Relaxed crystal structures

BaGe2 (Pnma), relaxed in HSEsol:
{"group": "Pnma", "cell": {"a": 9.038, "b": 6.755, "c": 11.53}, "sites": [["Ba", "4c", 0.0151, 0.25, 0.1907], ["Ba", "4c", 0.3446, 0.25, 0.9062], ["Ge", "4c", 0.1937, 0.25, 0.4601], ["Ge", "4c", 0.4228, 0.25, 0.5921], ["Ge", "8d", 0.1911, 0.0634, 0.6495]]}
